Relaxed structures from a DFT study of the hcp Ru(0001) / I4/mmm Al4Ca(100) junction

They can include metastable forms and reference structures, such as a clean host or a free molecule. Learned potentials proposed many of the starting structures, and made any amorphous part.

The stack (Al84Ca21Ru145), relaxed in r2SCAN under constraints:
250
Lattice="11.8944 0 0 5.5084 15.8721 0 0 0 33" pbc="T T F"
Ru 3.133 0.363 6.5
Ru 7.835 0.91 6.5
Ru 0.642 1.457 6.5
Ru 5.344 2.005 6.5
Ru 10.045 2.552 6.5
Ru 2.853 3.099 6.5
Ru 7.554 3.646 6.5
Ru 12.256 4.194 6.5
Ru 5.063 4.741 6.5
Ru 9.765 5.288 6.5
Ru 2.572 5.836 6.5
Ru 7.274 6.383 6.5
Ru 11.975 6.93 6.5
Ru 4.782 7.478 6.5
Ru 9.484 8.025 6.5
Ru 14.186 8.572 6.5
Ru 6.993 9.12 6.5
Ru 11.694 9.667 6.5
Ru 4.502 10.214 6.5
Ru 9.203 10.762 6.5
Ru 13.905 11.309 6.5
Ru 6.712 11.856 6.5
Ru 11.414 12.404 6.5
Ru 16.115 12.951 6.5
Ru 8.922 13.498 6.5
Ru 13.624 14.045 6.5
Ru 6.431 14.593 6.5
Ru 11.133 15.14 6.5
Ru 15.835 15.687 6.5
Ru 0.001 0.002 8.615
Ru 4.703 0.55 8.615
Ru 9.404 1.097 8.615
Ru 2.211 1.644 8.615
Ru 6.913 2.192 8.615
Ru 11.615 2.739 8.615
Ru 4.422 3.286 8.615
Ru 9.123 3.833 8.615
Ru 1.931 4.381 8.615
Ru 6.632 4.928 8.615
Ru 11.334 5.475 8.615
Ru 4.141 6.023 8.615
Ru 8.843 6.57 8.615
Ru 13.544 7.117 8.615
Ru 6.352 7.665 8.615
Ru 11.053 8.212 8.615
Ru 3.86 8.759 8.615
Ru 8.562 9.307 8.615
Ru 13.264 9.854 8.615
Ru 6.071 10.401 8.615
Ru 10.772 10.949 8.615
Ru 15.474 11.496 8.615
Ru 8.281 12.043 8.615
Ru 12.983 12.591 8.615
Ru 5.79 13.138 8.615
Ru 10.492 13.685 8.615
Ru 15.193 14.232 8.615
Ru 8.001 14.78 8.615
Ru 12.702 15.327 8.615
Ru 3.14 0.38 10.726
Ru 7.837 0.915 10.73
Ru 0.64 1.463 10.734
Ru 5.349 2.017 10.743
Ru 10.043 2.558 10.734
Ru 2.86 3.112 10.746
Ru 12.264 4.196 10.742
Ru 9.766 5.287 10.74
Ru 11.979 6.931 10.748
Ru 4.786 7.467 10.744
Ru 9.488 8.023 10.737
Ru 14.192 8.562 10.744
Ru 6.992 9.114 10.73
Ru 11.696 9.661 10.732
Ru 4.507 10.2 10.727
Ru 9.215 10.753 10.719
Ru 13.904 11.299 10.711
Ru 6.705 11.853 10.716
Ru 11.418 12.383 10.72
Ru 16.116 12.954 10.72
Ru 8.923 13.498 10.7
Ru 13.63 14.046 10.722
Ru 6.424 14.592 10.714
Ru 11.137 15.155 10.717
Ru 15.834 15.687 10.726
Ru 7.549 3.65 10.752
Ru 5.065 4.744 10.754
Ru 2.576 5.835 10.753
Ru 7.273 6.376 10.751
Ru 4.712 0.555 12.841
Ru 9.42 1.085 12.832
Ru 2.212 1.661 12.842
Ru 8.561 9.324 12.842
Ru 13.263 9.861 12.848
Ru 6.083 10.415 12.83
Ru 15.469 11.491 12.797
Ru 8.281 12.028 12.789
Ru 12.988 12.586 12.812
Ru 5.8 13.14 12.828
Ru 10.511 13.677 12.775
Ru 15.193 14.226 12.829
Ru 7.994 14.786 12.78
Ru 12.711 15.314 12.817
Ru 5.51 15.847 12.834
Ru 6.921 2.179 12.873
Ru 11.601 2.739 12.86
Ru 4.424 3.296 12.887
Ru 9.106 3.828 12.859
Ru 1.936 4.382 12.886
Ru 6.61 4.915 12.892
Ru 11.335 5.473 12.86
Ru 4.133 6.01 12.896
Ru 8.842 6.568 12.862
Ru 13.55 7.11 12.876
Ru 6.355 7.667 12.854
Ru 11.055 8.234 12.863
Ru 3.881 8.751 12.867
Ru 10.786 10.945 12.856
Ru 8.959 13.494 14.736
Ru 13.921 11.345 14.827
Ru 3.104 0.304 14.887
Ru 7.864 0.82 14.909
Ru 0.639 1.403 14.917
Ru 5.345 1.999 14.945
Ru 10.013 2.52 14.94
Ru 9.482 8.079 14.936
Ru 14.191 8.642 14.929
Ru 7.001 9.166 14.939
Ru 4.506 10.3 14.897
Ru 9.211 10.844 14.927
Ru 6.758 11.898 14.94
Ru 11.451 12.458 14.938
Ru 16.102 12.917 14.896
Ru 13.613 14.007 14.91
Ru 6.492 14.557 14.907
Ru 11.144 15.057 14.865
Ru 2.868 3.088 15.007
Ru 7.543 3.64 15.024
Ru 12.251 4.204 14.96
Ru 5.032 4.735 15.008
Ru 9.778 5.26 14.951
Ru 2.578 5.83 15.03
Ru 7.261 6.392 14.968
Ru 11.927 6.949 14.969
Ru 4.799 7.45 14.965
Ru 11.728 9.72 14.99
Ru 15.844 15.639 14.953
Al 4.669 0.377 16.768
Al 3.941 8.922 16.794
Al 7.017 1.96 16.885
Al 11.598 2.668 16.878
Al 8.879 6.629 16.896
Al 13.4 7.34 16.907
Al 9.405 0.894 17.024
Al 2.154 1.444 16.969
Al 6.425 7.781 17.004
Al 10.979 8.345 17.034
Al 8.54 9.533 16.957
Al 6.066 10.552 16.991
Al 10.732 11.157 17.004
Al 5.672 13.101 16.95
Al 15.094 13.91 16.989
Al 5.522 15.729 16.972
Al 9.152 3.82 17.08
Al 1.902 4.311 17.058
Al 6.648 5.008 17.06
Al 11.325 5.492 17.077
Ca 8.612 13.661 17.286
Ca 13.686 10.698 17.581
Ca 12.222 14.363 17.615
Ca 4.578 3.007 17.833
Ca 3.921 6.348 17.92
Al 4.712 11.757 19.324
Al 4.085 9.177 19.447
Al 4.638 0.175 19.454
Al 7.054 1.154 19.464
Al 7.83 3.669 19.483
Al 12.739 5.698 19.45
Al 13.56 8.187 19.502
Al 11.208 9.473 19.482
Al 14.244 13.043 19.525
Al 14.851 15.623 19.518
Al 11.733 12.036 19.554
Al 2.434 1.655 19.683
Al 6.213 7.58 19.701
Ca 11.015 2.653 19.83
Al 3 4.251 19.836
Al 5.604 5.008 19.795
Ca 9.522 6.627 19.837
Ca 7.881 10.668 19.838
Ca 6.259 14.59 19.908
Al 9.666 13.561 20.009
Al 8.408 1.662 21.723
Al 12.135 7.667 21.713
Al 10.624 0.224 21.811
Al 9.108 4.184 21.837
Al 11.459 5.138 21.816
Al 9.918 9.112 21.794
Al 5.294 9.541 21.785
Ca 13.863 10.583 21.789
Al 5.814 12.099 21.779
Al 15.525 13.553 21.776
Ca 12.267 14.6 21.807
Al 8.897 15.57 21.81
Al 1.114 1.095 21.877
Ca 5.097 2.607 21.869
Al 1.686 3.637 21.937
Al 6.951 5.65 21.891
Ca 3.54 6.688 21.871
Al 7.557 8.195 21.863
Al 10.446 11.681 21.868
Al 8.15 13.037 21.985
Al 4.756 0.211 24.033
Al 7.091 1.157 24.033
Al 2.535 1.637 24.033
Ca 11.073 2.668 24.033
Al 7.715 3.7 24.033
Al 3.159 4.179 24.033
Al 5.495 5.125 24.033
Al 12.833 5.605 24.033
Ca 9.476 6.636 24.033
Al 6.119 7.668 24.033
Al 13.457 8.147 24.033
Al 3.898 9.093 24.033
Al 11.237 9.573 24.033
Ca 7.88 10.604 24.033
Al 4.522 11.636 24.033
Al 11.861 12.116 24.033
Al 14.196 13.061 24.033
Al 9.64 13.541 24.033
Ca 6.283 14.572 24.033
Al 14.82 15.604 24.033
Al 10.703 0.211 26.233
Al 1.144 1.157 26.233
Al 8.483 1.637 26.233
Ca 5.125 2.668 26.233
Al 1.768 3.7 26.233
Al 9.106 4.179 26.233
Al 11.442 5.125 26.233
Al 6.886 5.605 26.233
Ca 3.529 6.636 26.233
Al 12.066 7.668 26.233
Al 7.51 8.147 26.233
Al 9.846 9.093 26.233
Al 5.29 9.573 26.233
Ca 13.827 10.604 26.233
Al 10.469 11.636 26.233
Al 5.913 12.116 26.233
Al 8.249 13.061 26.233
Al 15.587 13.541 26.233
Ca 12.23 14.572 26.233
Al 8.873 15.604 26.233

The stack (Al84Ca21Ru145), relaxed in r2SCAN under constraints:
250
Lattice="11.8944 0 0 5.5084 15.8721 0 0 0 33" pbc="T T F"
Ru 3.133 0.363 6.5
Ru 7.835 0.91 6.5
Ru 0.642 1.457 6.5
Ru 5.344 2.005 6.5
Ru 10.045 2.552 6.5
Ru 2.853 3.099 6.5
Ru 7.554 3.646 6.5
Ru 12.256 4.194 6.5
Ru 5.063 4.741 6.5
Ru 9.765 5.288 6.5
Ru 2.572 5.836 6.5
Ru 7.274 6.383 6.5
Ru 11.975 6.93 6.5
Ru 4.782 7.478 6.5
Ru 9.484 8.025 6.5
Ru 14.186 8.572 6.5
Ru 6.993 9.12 6.5
Ru 11.694 9.667 6.5
Ru 4.502 10.214 6.5
Ru 9.203 10.762 6.5
Ru 13.905 11.309 6.5
Ru 6.712 11.856 6.5
Ru 11.414 12.404 6.5
Ru 16.115 12.951 6.5
Ru 8.922 13.498 6.5
Ru 13.624 14.045 6.5
Ru 6.431 14.593 6.5
Ru 11.133 15.14 6.5
Ru 15.835 15.687 6.5
Ru 0.001 0.002 8.615
Ru 4.703 0.55 8.615
Ru 9.404 1.097 8.615
Ru 2.211 1.644 8.615
Ru 6.913 2.192 8.615
Ru 11.615 2.739 8.615
Ru 4.422 3.286 8.615
Ru 9.123 3.833 8.615
Ru 1.931 4.381 8.615
Ru 6.632 4.928 8.615
Ru 11.334 5.475 8.615
Ru 4.141 6.023 8.615
Ru 8.843 6.57 8.615
Ru 13.544 7.117 8.615
Ru 6.352 7.665 8.615
Ru 11.053 8.212 8.615
Ru 3.86 8.759 8.615
Ru 8.562 9.307 8.615
Ru 13.264 9.854 8.615
Ru 6.071 10.401 8.615
Ru 10.772 10.949 8.615
Ru 15.474 11.496 8.615
Ru 8.281 12.043 8.615
Ru 12.983 12.591 8.615
Ru 5.79 13.138 8.615
Ru 10.492 13.685 8.615
Ru 15.193 14.232 8.615
Ru 8.001 14.78 8.615
Ru 12.702 15.327 8.615
Ru 3.134 0.373 10.746
Ru 7.833 0.916 10.733
Ru 0.646 1.466 10.749
Ru 5.336 2.007 10.75
Ru 10.053 2.555 10.743
Ru 7.554 3.645 10.74
Ru 5.062 4.733 10.749
Ru 9.766 5.289 10.745
Ru 2.575 5.821 10.744
Ru 7.277 6.381 10.737
Ru 11.977 6.921 10.739
Ru 4.785 7.47 10.719
Ru 9.487 8.021 10.732
Ru 14.188 8.559 10.723
Ru 7.004 9.119 10.734
Ru 11.69 9.656 10.707
Ru 4.514 10.214 10.715
Ru 9.202 10.753 10.723
Ru 13.911 11.313 10.714
Ru 6.715 11.861 10.719
Ru 11.419 12.402 10.718
Ru 16.123 12.955 10.716
Ru 8.92 13.505 10.724
Ru 13.627 14.046 10.727
Ru 6.428 14.599 10.744
Ru 11.133 15.149 10.727
Ru 15.835 15.694 10.736
Ru 2.851 3.099 10.752
Ru 12.258 4.191 10.751
Ru 13.561 7.102 12.844
Ru 6.347 7.671 12.84
Ru 11.054 8.214 12.85
Ru 3.877 8.766 12.803
Ru 8.592 9.307 12.845
Ru 13.257 9.861 12.79
Ru 6.088 10.413 12.833
Ru 10.779 10.945 12.815
Ru 15.488 11.492 12.795
Ru 8.292 12.032 12.812
Ru 12.99 12.579 12.807
Ru 5.79 13.123 12.846
Ru 10.504 13.68 12.806
Ru 15.196 14.208 12.836
Ru 8.003 14.781 12.845
Ru 12.713 15.317 12.827
Ru 11.889 0.021 12.861
Ru 4.702 0.544 12.868
Ru 9.386 1.095 12.86
Ru 2.207 1.653 12.888
Ru 6.889 2.186 12.856
Ru 11.617 2.739 12.889
Ru 4.395 3.275 12.89
Ru 9.122 3.83 12.86
Ru 1.918 4.367 12.892
Ru 6.629 4.925 12.864
Ru 11.334 5.464 12.871
Ru 4.147 6.031 12.856
Ru 8.846 6.594 12.861
Ru 14.193 8.653 14.835
Ru 11.73 9.705 14.838
Ru 7.792 0.88 14.935
Ru 7.558 3.614 14.947
Ru 7.27 6.435 14.934
Ru 11.985 6.986 14.914
Ru 4.761 7.537 14.921
Ru 7.022 9.152 14.921
Ru 4.542 10.224 14.876
Ru 9.277 10.803 14.921
Ru 13.927 11.272 14.877
Ru 6.764 11.867 14.934
Ru 11.403 12.375 14.89
Ru 16.119 12.886 14.895
Ru 8.965 13.446 14.854
Ru 13.624 13.994 14.942
Ru 6.388 14.567 14.94
Ru 11.15 15.061 14.9
Ru 15.81 15.636 14.922
Ru 3.125 0.354 14.952
Ru 0.649 1.449 15.016
Ru 5.322 2.009 15.023
Ru 10.029 2.558 14.968
Ru 2.816 3.101 15.007
Ru 12.254 4.196 15.027
Ru 5.039 4.753 14.965
Ru 9.706 5.301 14.968
Ru 2.587 5.817 14.961
Ru 9.528 8.069 14.995
Al 13.644 7.324 16.764
Al 7.985 14.585 16.788
Al 4.795 0.328 16.883
Al 9.346 1.019 16.885
Al 6.649 4.979 16.887
Al 11.171 5.72 16.899
Al 12.922 12.276 16.939
Al 4.184 6.202 16.997
Al 8.736 6.711 17.042
Al 6.245 7.838 16.953
Al 8.574 9.523 17.002
Al 6.096 10.467 16.959
Al 5.739 13.038 16.993
Al 15.143 13.991 16.966
Al 12.671 15.113 17.005
Al 17.278 15.763 17.009
Al 6.922 2.182 17.081
Al 11.571 2.705 17.053
Al 4.416 3.397 17.065
Al 9.096 3.854 17.079
Ca 15.041 9.989 17.334
Ca 11.427 8.976 17.618
Ca 9.961 12.62 17.551
Ca 2.353 1.374 17.822
Ca 1.691 4.73 17.909
Al 7.111 11.793 19.256
Al 7.878 14.346 19.422
Al 10.325 15.299 19.428
Al 5.559 1.959 19.452
Al 10.475 4.002 19.475
Al 11.262 6.496 19.521
Al 13.677 7.477 19.463
Al 8.939 7.835 19.509
Al 9.449 10.429 19.544
Al 12.013 11.415 19.491
Al 12.662 13.954 19.468
Al 0.214 0.048 19.702
Al 3.954 5.961 19.699
Ca 8.749 0.973 19.829
Al 12.683 2.631 19.833
Al 3.384 3.378 19.782
Ca 7.247 4.936 19.835
Ca 15.916 12.859 19.848
Ca 5.631 8.924 19.892
Al 14.073 9.936 20.082
Al 9.869 5.954 21.733
Al 11.661 15.825 21.702
Al 6.828 2.485 21.827
Al 9.184 3.432 21.82
Al 7.658 7.388 21.811
Al 3.013 7.955 21.831
Ca 11.501 8.899 21.825
Al 8.238 9.927 21.824
Al 6.091 11.429 21.758
Al 13.3 11.829 21.84
Ca 9.929 12.914 21.774
Al 6.632 13.981 21.761
Al 13.887 14.39 21.797
Ca 2.869 0.944 21.853
Al 11.339 1.972 21.907
Al 4.694 3.985 21.91
Ca 13.194 5.024 21.877
Al 5.275 6.533 21.875
Al 16.253 15.303 21.857
Al 3.746 10.504 21.988
Ca 8.812 0.993 24.03
Al 5.455 2.025 24.03
Al 0.899 2.504 24.03
Al 3.235 3.45 24.03
Al 10.573 3.93 24.03
Ca 7.216 4.961 24.03
Al 3.858 5.993 24.03
Al 11.197 6.473 24.03
Al 13.533 7.418 24.03
Al 8.977 7.898 24.03
Ca 5.619 8.929 24.03
Al 14.156 9.961 24.03
Al 9.6 10.441 24.03
Al 11.936 11.386 24.03
Al 7.38 11.866 24.03
Ca 15.917 12.897 24.03
Al 12.56 13.929 24.03
Al 8.004 14.409 24.03
Al 10.34 15.354 24.03
Al 5.784 15.834 24.03
Ca 2.865 0.993 26.231
Al 11.402 2.025 26.231
Al 6.846 2.504 26.231
Al 9.182 3.45 26.231
Al 4.626 3.93 26.231
Ca 13.163 4.961 26.231
Al 9.806 5.993 26.231
Al 5.25 6.473 26.231
Al 7.585 7.418 26.231
Al 3.029 7.898 26.231
Ca 11.566 8.929 26.231
Al 8.209 9.961 26.231
Al 3.653 10.441 26.231
Al 5.989 11.386 26.231
Al 13.327 11.866 26.231
Ca 9.97 12.897 26.231
Al 6.613 13.929 26.231
Al 13.951 14.409 26.231
Al 16.287 15.354 26.231
Al 11.731 15.834 26.231

The stack (Al84Ca21Ru145), relaxed in r2SCAN under constraints:
250
Lattice="11.8944 0 0 5.5084 15.8721 0 0 0 33" pbc="T T F"
Ru 3.133 0.363 6.5
Ru 7.835 0.91 6.5
Ru 0.642 1.457 6.5
Ru 5.344 2.005 6.5
Ru 10.045 2.552 6.5
Ru 2.853 3.099 6.5
Ru 7.554 3.646 6.5
Ru 12.256 4.194 6.5
Ru 5.063 4.741 6.5
Ru 9.765 5.288 6.5
Ru 2.572 5.836 6.5
Ru 7.274 6.383 6.5
Ru 11.975 6.93 6.5
Ru 4.782 7.478 6.5
Ru 9.484 8.025 6.5
Ru 14.186 8.572 6.5
Ru 6.993 9.12 6.5
Ru 11.694 9.667 6.5
Ru 4.502 10.214 6.5
Ru 9.203 10.762 6.5
Ru 13.905 11.309 6.5
Ru 6.712 11.856 6.5
Ru 11.414 12.404 6.5
Ru 16.115 12.951 6.5
Ru 8.922 13.498 6.5
Ru 13.624 14.045 6.5
Ru 6.431 14.593 6.5
Ru 11.133 15.14 6.5
Ru 15.835 15.687 6.5
Ru 0.001 0.002 8.615
Ru 4.703 0.55 8.615
Ru 9.404 1.097 8.615
Ru 2.211 1.644 8.615
Ru 6.913 2.192 8.615
Ru 11.615 2.739 8.615
Ru 4.422 3.286 8.615
Ru 9.123 3.833 8.615
Ru 1.931 4.381 8.615
Ru 6.632 4.928 8.615
Ru 11.334 5.475 8.615
Ru 4.141 6.023 8.615
Ru 8.843 6.57 8.615
Ru 13.544 7.117 8.615
Ru 6.352 7.665 8.615
Ru 11.053 8.212 8.615
Ru 3.86 8.759 8.615
Ru 8.562 9.307 8.615
Ru 13.264 9.854 8.615
Ru 6.071 10.401 8.615
Ru 10.772 10.949 8.615
Ru 15.474 11.496 8.615
Ru 8.281 12.043 8.615
Ru 12.983 12.591 8.615
Ru 5.79 13.138 8.615
Ru 10.492 13.685 8.615
Ru 15.193 14.232 8.615
Ru 8.001 14.78 8.615
Ru 12.702 15.327 8.615
Ru 3.134 0.358 10.745
Ru 7.836 0.904 10.736
Ru 5.344 1.993 10.741
Ru 10.047 2.552 10.736
Ru 2.858 3.08 10.727
Ru 7.557 3.642 10.726
Ru 12.252 4.182 10.727
Ru 5.065 4.734 10.72
Ru 9.764 5.284 10.723
Ru 2.574 5.822 10.712
Ru 7.283 6.386 10.717
Ru 11.967 6.925 10.715
Ru 4.787 7.479 10.711
Ru 9.481 8.023 10.728
Ru 14.187 8.581 10.717
Ru 6.997 9.129 10.725
Ru 11.7 9.674 10.723
Ru 4.506 10.227 10.718
Ru 9.205 10.763 10.739
Ru 13.906 11.309 10.737
Ru 6.716 11.867 10.746
Ru 11.415 12.402 10.743
Ru 16.119 12.957 10.74
Ru 13.622 14.046 10.735
Ru 11.128 15.136 10.75
Ru 15.847 15.689 10.741
Ru 0.643 1.452 10.754
Ru 8.926 13.5 10.752
Ru 6.437 14.601 10.753
Ru 9.409 1.089 12.85
Ru 6.918 2.191 12.844
Ru 4.416 3.285 12.84
Ru 9.126 3.852 12.845
Ru 1.945 4.353 12.805
Ru 6.638 4.941 12.813
Ru 11.333 5.461 12.834
Ru 4.146 6.034 12.802
Ru 8.87 6.566 12.849
Ru 13.551 7.112 12.789
Ru 6.356 7.655 12.811
Ru 11.061 8.226 12.811
Ru 3.867 8.76 12.789
Ru 8.57 9.293 12.846
Ru 13.263 9.833 12.84
Ru 6.058 10.409 12.841
Ru 12.994 12.576 12.847
Ru 0.012 0.01 12.885
Ru 4.676 0.539 12.881
Ru 2.209 1.641 12.883
Ru 11.613 2.744 12.864
Ru 10.786 10.925 12.853
Ru 15.466 11.477 12.853
Ru 8.288 12.036 12.87
Ru 5.792 13.158 12.872
Ru 10.493 13.676 12.882
Ru 15.183 14.236 12.864
Ru 8.002 14.786 12.892
Ru 12.683 15.326 12.858
Ru 2.511 5.817 14.811
Ru 12.019 6.936 14.805
Ru 5.34 2.033 14.93
Ru 9.972 2.558 14.939
Ru 2.85 3.139 14.934
Ru 7.545 3.696 14.909
Ru 12.336 4.268 14.917
Ru 5.05 4.804 14.885
Ru 7.282 6.387 14.905
Ru 4.776 7.483 14.863
Ru 9.574 8.006 14.946
Ru 14.228 8.458 14.896
Ru 6.946 9.099 14.907
Ru 11.716 9.609 14.941
Ru 4.494 10.159 14.897
Ru 9.248 10.711 14.946
Ru 11.438 12.324 14.932
Ru 16.103 12.923 14.939
Ru 13.597 14.031 14.938
Ru 3.094 0.382 14.987
Ru 7.849 0.9 14.95
Ru 0.65 1.518 15.022
Ru 9.822 5.299 14.99
Ru 13.898 11.236 14.983
Ru 6.677 11.841 14.963
Ru 8.914 13.492 14.969
Ru 6.443 14.61 15.02
Ru 11.117 15.171 15.015
Ru 15.841 15.72 14.964
Al 6.926 2.253 16.898
Al 11.366 3.092 16.864
Al 4.473 3.467 16.889
Al 6.225 7.684 16.934
Al 8.47 9.189 16.859
Al 8.222 11.927 16.898
Al 10.609 13.579 16.873
Al 15.187 14.241 16.891
Al 4.686 0.753 17.01
Al 6.51 5.078 16.979
Al 8.839 6.602 16.966
Al 13.433 9.454 17.004
Al 5.959 10.332 17.004
Al 15.461 11.374 16.963
Al 13.04 12.521 16.996
Al 5.714 13.109 17.033
Al 11.927 0.11 17.063
Al 9.399 1.15 17.088
Al 8.957 3.944 17.053
Al 12.735 15.375 17.06
Ca 3.526 6.415 17.298
Ca 11.888 6.423 17.528
Ca 10.741 10.648 17.706
Ca 1.945 2.506 17.813
Ca 8.184 14.705 17.785
Al 9.708 8.086 19.289
Al 10.811 1.529 19.449
Al 9.277 5.436 19.442
Al 7.505 9.666 19.369
Al 11.531 4.043 19.465
Al 12.296 8.94 19.506
Al 13.107 11.472 19.521
Al 10.871 13.068 19.523
Al 11.472 15.602 19.471
Al 3.711 1.057 19.628
Al 4.263 3.678 19.592
Al 8.449 12.132 19.558
Al 2.011 5.027 19.724
Al 6.132 13.506 19.692
Al 1.165 0.243 19.755
Ca 7.629 2.595 19.835
Ca 4.385 10.441 19.828
Ca 14.602 14.477 19.839
Ca 6.083 6.592 19.894
Al 14.46 7.547 19.897
Al 10.228 3.576 21.75
Al 8.646 7.601 21.725
Al 7.029 11.588 21.727
Al 7.211 0.157 21.833
Al 9.563 1.06 21.821
Al 5.026 1.593 21.818
Al 5.638 4.142 21.814
Al 8.033 5.044 21.788
Ca 11.852 6.524 21.819
Al 6.439 9.041 21.78
Al 13.66 9.426 21.778
Ca 10.342 10.554 21.779
Al 14.301 11.984 21.807
Al 4.758 12.918 21.837
Al 12.118 13.484 21.808
Ca 8.767 14.494 21.839
Ca 1.644 2.607 21.874
Al 3.403 5.58 21.856
Al 4.079 8.112 21.916
Al 17.234 15.47 21.859
Al 1.272 0.133 24.01
Al 3.608 1.079 24.01
Al 10.946 1.559 24.01
Ca 7.589 2.59 24.01
Al 4.231 3.622 24.01
Al 11.57 4.101 24.01
Al 2.011 5.047 24.01
Al 9.35 5.527 24.01
Ca 5.992 6.558 24.01
Al 2.635 7.59 24.01
Al 9.973 8.069 24.01
Al 12.309 9.015 24.01
Al 7.753 9.495 24.01
Ca 4.396 10.526 24.01
Al 12.933 11.558 24.01
Al 8.377 12.037 24.01
Al 10.713 12.983 24.01
Al 6.157 13.463 24.01
Ca 14.694 14.494 24.01
Al 11.336 15.526 24.01
Al 7.219 0.133 26.211
Al 9.555 1.079 26.211
Al 4.999 1.559 26.211
Ca 1.642 2.59 26.211
Al 10.179 3.622 26.211
Al 5.623 4.101 26.211
Al 7.958 5.047 26.211
Al 3.402 5.527 26.211
Ca 11.939 6.558 26.211
Al 8.582 7.59 26.211
Al 4.026 8.069 26.211
Al 6.362 9.015 26.211
Al 13.7 9.495 26.211
Ca 10.343 10.526 26.211
Al 6.986 11.558 26.211
Al 14.324 12.037 26.211
Al 4.765 12.983 26.211
Al 12.104 13.463 26.211
Ca 8.746 14.494 26.211
Al 5.389 15.526 26.211
